Relaxed point defects in Sr13Nb4O23 (C2)

Each is one defect in a periodic cell, named by the atoms that it adds and removes. Nearby atoms may have rearranged, and its site needn't be the most stable one. Unless it was free, the lattice is the bulk crystal's, which may come from another functional.

One interstitial O atom (Nb12O70Sr39), relaxed in r2SCAN with the lattice free:
121
Lattice="5.1149 8.7978 -0.0082 -5.1204 8.801 0.0258 3.6793 0.0192 20.5726" pbc="T T T"
Sr -0.002 0.031 0.003
O 0.005 2.903 0.006
Sr 0.018 11.718 0.031
O 0.018 14.743 0.029
O 2.465 4.445 0.232
O -2.615 7.375 0.18
O 2.461 10.325 0.191
Nb 1.681 2.926 1.308
Nb 1.702 8.771 1.269
Nb 1.692 14.672 1.282
O 0.998 1.25 2.018
O 1 7.118 2.004
O 0.978 13.018 2.017
Sr 3.45 5.979 2.082
Sr -1.686 8.896 2.089
Sr 3.42 11.845 2.076
O -1.831 5.63 2.332
O 3.268 8.566 2.349
O -1.848 11.479 2.368
O 0.765 4.02 2.531
O 0.767 9.906 2.464
O 0.812 15.801 2.512
Sr 0.013 6.109 3.964
Sr 5.109 9.059 3.959
Sr 0.005 11.982 3.968
O 3.497 5.043 4.22
O -1.598 7.977 4.24
O 3.457 10.92 4.224
Sr 1.932 3.164 4.547
Sr 1.9 9.043 4.525
Sr 1.932 14.912 4.536
O 0.651 1.523 6.198
O -1.418 5.404 6.185
O 0.653 7.381 6.21
O 3.7 8.338 6.161
O -1.418 11.26 6.191
O 0.651 13.245 6.206
O 1.267 4.662 6.268
O 1.257 10.518 6.276
O 1.263 16.399 6.269
Sr 3.56 5.81 6.43
Sr 3.551 11.672 6.439
Sr -1.553 8.737 6.458
Nb 0.145 5.84 7.333
Nb 5.259 8.776 7.313
Nb 0.143 11.709 7.333
Sr 1.847 2.887 7.928
Sr 1.846 8.753 7.929
Sr 1.844 14.625 7.928
O -1.118 6.903 8.547
O 4.002 9.844 8.509
O -1.118 12.774 8.53
O 1.663 0.519 8.597
O -0.149 4.245 8.592
O 1.655 6.387 8.597
O 4.965 7.185 8.569
O -0.151 10.114 8.616
O 1.655 12.258 8.598
Sr 3.544 5.84 9.986
Sr -1.572 8.769 10.043
Sr 3.536 11.704 10.006
Sr 0.139 5.822 10.568
Sr 5.243 8.781 10.55
Sr 0.126 11.711 10.56
O 3.794 10.101 11.948
O 2.007 0.463 12.031
O 3.802 4.231 11.953
O 2.016 6.396 11.955
O 4.779 6.897 11.975
O -1.231 7.192 12.024
O 1.999 12.252 11.981
O 4.818 12.725 12.019
O -0.349 9.863 12.085
Sr 1.815 8.76 12.636
Sr 1.85 14.645 12.622
Sr 1.841 2.858 12.665
Nb 3.526 5.84 13.205
Nb 3.541 11.688 13.242
Nb -1.569 8.77 13.304
Sr 0.124 5.812 14.131
Sr 5.258 8.675 14.125
Sr 0.137 11.729 14.067
O 2.451 4.642 14.318
O 5.123 5.474 14.275
O 2.409 10.515 14.313
O 3.082 13.261 14.3
O 3.051 1.504 14.416
O 3.016 7.371 14.352
O 5.091 11.216 14.384
O 2.466 16.354 14.374
O 0.002 8.351 14.457
Sr 1.686 3.165 16.049
Sr 1.864 8.914 16.027
Sr 1.721 14.745 16.04
O 0.152 5.045 16.342
O 5.297 7.911 16.334
O 0.932 12.24 16.311
O 0.24 10.914 16.372
Sr 3.715 6.02 16.602
Sr -1.499 8.941 16.642
Sr 3.566 11.984 16.618
O 2.874 15.77 18.04
O 2.908 4.016 18.058
O 2.883 9.929 18.055
O 0.376 8.605 18.239
O 5.498 11.503 18.259
O 5.474 5.701 18.387
O 2.644 7.161 18.448
O 2.665 1.257 18.527
Sr 0.241 5.965 18.487
Sr 5.359 8.877 18.466
Sr 0.264 11.902 18.601
O 2.736 13.05 18.658
Nb 1.977 2.915 19.291
Nb 1.98 8.806 19.279
Nb 2.009 14.696 19.329
O 1.232 4.468 20.374
O 6.41 7.459 20.404
O 1.251 10.324 20.395
Sr 3.652 5.936 20.534
O 3.696 8.76 20.529
